Relaxed structures: Ba2Pt

Films of Ba2Pt with (11-20) faces were cut to different thicknesses. Each has the bulk's composition, and bare surfaces. The in-plane lattice was held at the bulk's, and all atoms relaxed.

Ba2Pt (R-3m), relaxed in PBEsol:
{"group": "R-3m", "cell": {"a": 4.518, "c": 21.642}, "sites": [["Ba", "6c", 0, 0, 0.2579], ["Pt", "3a", 0, 0, 0]]}

Ba2Pt (R-3m), relaxed in r2SCAN+SOC:
{"group": "R-3m", "cell": {"a": 4.593, "c": 22.6}, "sites": [["Ba", "6c", 0, 0, 0.2596], ["Pt", "3a", 0, 0, 0]]}

The (11-20) surface of Ba2Pt (R-3m), 6.8 Å film, relaxed in r2SCAN:
9
Lattice="8.0083 0.0707 0 -2.6972 7.4793 0 0 0 17.5159" pbc="T T F"
Ba 1.04 1.973 6.568
Ba 4.271 5.577 6.568
Pt -1.349 3.74 6.666
Pt 0 0 8.758
Ba 5.478 1.95 8.758
Ba -0.167 5.6 8.758
Pt -1.349 3.74 10.85
Ba 1.04 1.973 10.948
Ba 4.271 5.577 10.948

The (11-20) surface of Ba2Pt (R-3m), 6.8 Å film, relaxed in PBEsol:
9
Lattice="7.6693 -0.0075 0 -2.6551 7.3623 0 0 0 17.5159" pbc="T T F"
Ba 1.019 1.916 6.599
Ba 3.995 5.439 6.599
Pt -1.328 3.681 6.677
Pt 0 0 8.758
Ba 5.185 1.87 8.758
Ba -0.171 5.485 8.758
Pt -1.328 3.681 10.838
Ba 1.019 1.916 10.917
Ba 3.995 5.439 10.917

The (11-20) surface of Ba2Pt (R-3m), 6.8 Å film, relaxed in r2SCAN+SOC:
9
Lattice="7.985 0.0606 0 -2.6989 7.4838 0 0 0 17.5159" pbc="T T F"
Ba 1.035 1.971 6.572
Ba 4.251 5.574 6.572
Pt -1.349 3.742 6.655
Pt 0 0 8.758
Ba 5.462 1.947 8.758
Ba -0.176 5.598 8.758
Ba 1.035 1.971 10.943
Pt -1.349 3.742 10.861
Ba 4.251 5.574 10.943

The (11-20) surface of Ba2Pt (R-3m), 9.0 Å film, relaxed in r2SCAN:
12
Lattice="8.0083 0.0707 0 -2.6972 7.4793 0 0 0 19.7738" pbc="T T F"
Ba 1.027 1.978 6.492
Ba 4.284 5.572 6.492
Pt -1.349 3.74 6.73
Pt 0 0 8.581
Ba 5.498 1.97 8.812
Ba -0.187 5.58 8.812
Ba 1.161 1.84 10.962
Ba 4.15 5.71 10.962
Pt -1.349 3.74 11.192
Pt 0 0 13.043
Ba 5.632 1.832 13.282
Ba -0.321 5.718 13.282

The (11-20) surface of Ba2Pt (R-3m), 9.0 Å film, relaxed in PBEsol:
12
Lattice="7.6693 -0.0075 0 -2.6551 7.3623 0 0 0 19.7738" pbc="T T F"
Ba 1.009 1.922 6.544
Ba 4.006 5.433 6.544
Pt -1.328 3.681 6.747
Pt 0 0 8.616
Ba 5.214 1.883 8.828
Ba -0.2 5.472 8.828
Ba 1.128 1.791 10.946
Ba 3.887 5.564 10.946
Pt -1.328 3.681 11.157
Pt 0 0 13.026
Ba 5.333 1.752 13.23
Ba -0.319 5.603 13.23

The (11-20) surface of Ba2Pt (R-3m), 9.0 Å film, relaxed in r2SCAN+SOC:
12
Lattice="7.985 0.0606 0 -2.6989 7.4838 0 0 0 19.7738" pbc="T T F"
Ba 1.024 1.977 6.498
Ba 4.262 5.568 6.498
Pt -1.349 3.742 6.716
Pt 0 0 8.582
Ba 5.483 1.965 8.809
Ba -0.197 5.579 8.809
Ba 1.153 1.837 10.965
Ba 4.134 5.707 10.965
Pt -1.349 3.742 11.192
Pt 0 0 13.058
Ba 5.611 1.826 13.276
Ba -0.325 5.718 13.276

The (11-20) surface of Ba2Pt (R-3m), 11.3 Å film, relaxed in r2SCAN:
15
Lattice="8.0083 0.0707 0 -2.6972 7.4793 0 0 0 22.0317" pbc="T T F"
Ba 1.042 1.97 6.527
Ba 4.269 5.58 6.527
Pt -1.349 3.74 6.645
Pt 0 0 8.629
Ba 5.498 1.982 8.745
Ba -0.186 5.568 8.745
Ba 1.118 1.816 11.016
Pt -1.349 3.74 11.016
Ba 4.193 5.734 11.016
Ba 5.498 1.982 13.286
Ba -0.186 5.568 13.286
Pt 0 0 13.403
Pt -1.349 3.74 15.387
Ba 1.042 1.97 15.505
Ba 4.269 5.58 15.505

The (11-20) surface of Ba2Pt (R-3m), 11.3 Å film, relaxed in PBEsol:
15
Lattice="7.6693 -0.0075 0 -2.6551 7.3623 0 0 0 22.0317" pbc="T T F"
Ba 1.019 1.915 6.59
Ba 3.996 5.44 6.59
Pt -1.328 3.681 6.693
Pt 0 0 8.676
Ba 5.209 1.889 8.783
Ba -0.195 5.465 8.783
Ba 1.085 1.774 11.016
Pt -1.328 3.681 11.016
Ba 3.929 5.58 11.016
Ba 5.209 1.889 13.248
Ba -0.195 5.465 13.248
Pt 0 0 13.355
Pt -1.328 3.681 15.338
Ba 1.019 1.915 15.441
Ba 3.996 5.44 15.441

The (11-20) surface of Ba2Pt (R-3m), 11.3 Å film, relaxed in r2SCAN+SOC:
15
Lattice="7.985 0.0606 0 -2.6989 7.4838 0 0 0 22.0317" pbc="T T F"
Ba 1.037 1.969 6.53
Ba 4.249 5.576 6.53
Pt -1.349 3.742 6.633
Pt 0 0 8.628
Ba 5.482 1.976 8.743
Ba -0.196 5.568 8.743
Ba 1.111 1.815 11.016
Pt -1.349 3.742 11.016
Ba 4.175 5.729 11.016
Ba 5.482 1.976 13.289
Ba -0.196 5.568 13.289
Pt 0 0 13.403
Pt -1.349 3.742 15.399
Ba 1.037 1.969 15.501
Ba 4.249 5.576 15.501

The (11-20) surface of Ba2Pt (R-3m), 13.5 Å film, relaxed in r2SCAN:
18
Lattice="8.0083 0.0707 0 -2.6972 7.4793 0 0 0 24.2896" pbc="T T F"
Ba 1.039 1.976 6.485
Ba 4.272 5.574 6.485
Pt -1.349 3.74 6.66
Pt 0 0 8.583
Ba 5.494 1.975 8.746
Ba -0.183 5.575 8.746
Ba 1.119 1.816 10.965
Pt -1.349 3.74 11.04
Ba 4.192 5.734 10.965
Pt 0 0 13.25
Ba 5.541 1.995 13.325
Ba -0.23 5.555 13.325
Ba 1.166 1.835 15.544
Ba 4.145 5.715 15.544
Pt -1.349 3.74 15.707
Pt 0 0 17.63
Ba 5.62 1.834 17.805
Ba -0.309 5.716 17.805

The (11-20) surface of Ba2Pt (R-3m), 13.5 Å film, relaxed in PBEsol:
18
Lattice="7.6693 -0.0075 0 -2.6551 7.3623 0 0 0 24.2896" pbc="T T F"
Ba 1.017 1.92 6.57
Ba 3.997 5.435 6.57
Pt -1.328 3.681 6.721
Pt 0 0 8.653
Ba 5.207 1.881 8.798
Ba -0.193 5.474 8.798
Ba 1.086 1.78 10.984
Ba 3.928 5.575 10.984
Pt -1.328 3.681 11.053
Pt 0 0 13.237
Ba 5.256 1.894 13.305
Ba -0.242 5.461 13.305
Ba 1.134 1.792 15.492
Ba 3.88 5.562 15.492
Pt -1.328 3.681 15.636
Pt 0 0 17.569
Ba 5.324 1.753 17.719
Ba -0.31 5.601 17.719

The (11-20) surface of Ba2Pt (R-3m), 13.5 Å film, relaxed in r2SCAN+SOC:
18
Lattice="7.985 0.0606 0 -2.6989 7.4838 0 0 0 24.2896" pbc="T T F"
Ba 1.035 1.975 6.489
Ba 4.251 5.57 6.489
Pt -1.349 3.742 6.645
Pt 0 0 8.582
Ba 5.479 1.971 8.742
Ba -0.193 5.574 8.742
Ba 1.112 1.814 10.965
Pt -1.349 3.742 11.039
Ba 4.174 5.73 10.965
Pt 0 0 13.25
Ba 5.524 1.988 13.324
Ba -0.238 5.556 13.324
Ba 1.157 1.832 15.547
Ba 4.129 5.712 15.547
Pt -1.349 3.742 15.708
Pt 0 0 17.645
Ba 5.601 1.828 17.801
Ba -0.315 5.717 17.801
